Relaxed crystal structures

LiMgN (P4/nmm), relaxed in r2SCAN+rVV10:
{"group": "P4/nmm", "origin": 2, "cell": {"a": 3.609, "c": 5.002}, "sites": [["Li", "2b", 0.75, 0.25, 0.5], ["Mg", "2a", 0.75, 0.25, 0], ["N", "2c", 0.25, 0.25, 0.7773]]}

LiMgN (P42/mmc), relaxed in r2SCAN+rVV10:
{"group": "P4_2/mmc", "cell": {"a": 3.477, "c": 5.065}, "sites": [["Li", "2f", 0.5, 0.5, 0.25], ["Mg", "2e", 0, 0, 0.25], ["N", "2c", 0, 0.5, 0]]}

LiMgAs (R-3m), relaxed in r2SCAN+rVV10:
{"group": "R-3m", "cell": {"a": 4.365, "c": 21.396}, "sites": [["Li", "6c", 0, 0, 0.3713], ["Mg", "6c", 0, 0, 0.1219], ["As", "6c", 0, 0, 0.2487]]}

NaMgAs (R-3m), relaxed in r2SCAN+rVV10:
{"group": "R-3m", "cell": {"a": 4.516, "c": 23.42}, "sites": [["Na", "6c", 0, 0, 0.3718], ["Mg", "6c", 0, 0, 0.1259], ["As", "6c", 0, 0, 0.2407]]}

NaMgP (P-62m), relaxed in r2SCAN+rVV10:
{"group": "P-62m", "cell": {"a": 6.911, "c": 4.263}, "sites": [["Na", "3g", 0.5811, 0, 0.5], ["Mg", "3f", 0.2702, 0, 0], ["P", "2c", "1/3", "2/3", 0], ["P", "1b", 0, 0, 0.5]]}
